Relaxed crystal structures

DyRu2CP (Cmcm), relaxed in r2SCAN:
{"group": "Cmcm", "cell": {"a": 3.765, "b": 10.967, "c": 7.021}, "sites": [["Dy", "4c", 0, 0.4559, 0.25], ["Ru", "8f", 0, 0.1655, 0.0533], ["C", "4a", 0, 0, 0], ["P", "4c", 0, 0.7312, 0.25]]}

Mn3TlC (Pm-3m), relaxed in r2SCAN:
{"group": "Pm-3m", "cell": {"a": 4.16}, "sites": [["Tl", "1a", 0, 0, 0], ["C", "1b", 0.5, 0.5, 0.5], ["Mn", "3c", 0, 0.5, 0.5]]}

Ti3Ta2Ag2C3 (R3m), relaxed in r2SCAN:
{"group": "R3m", "cell": {"a": 3.087, "c": 49.648}, "sites": [["Ti", "3a", 0, 0, 0], ["C", "3a", 0, 0, 0.6877], ["Ti", "3a", 0, 0, 0.3809], ["C", "3a", 0, 0, 0.073], ["Ta", "3a", 0, 0, 0.7637], ["Ta", "3a", 0, 0, 0.4802], ["C", "3a", 0, 0, 0.1724], ["Ti", "3a", 0, 0, 0.862], ["Ag", "3a", 0, 0, 0.5743], ["Ag", "3a", 0, 0, 0.2871]]}

CrMn2SnC (P4/mmm), relaxed in r2SCAN:
{"group": "P4/mmm", "cell": {"a": 4.082, "c": 4.103}, "sites": [["Sn", "1a", 0, 0, 0], ["C", "1d", 0.5, 0.5, 0.5], ["Cr", "1c", 0.5, 0.5, 0], ["Mn", "2e", 0, 0.5, 0.5]]}

Mn3InC (Pm-3m), relaxed in PBEsol:
{"group": "Pm-3m", "cell": {"a": 3.858}, "sites": [["In", "1a", 0, 0, 0], ["C", "1b", 0.5, 0.5, 0.5], ["Mn", "3c", 0, 0.5, 0.5]]}
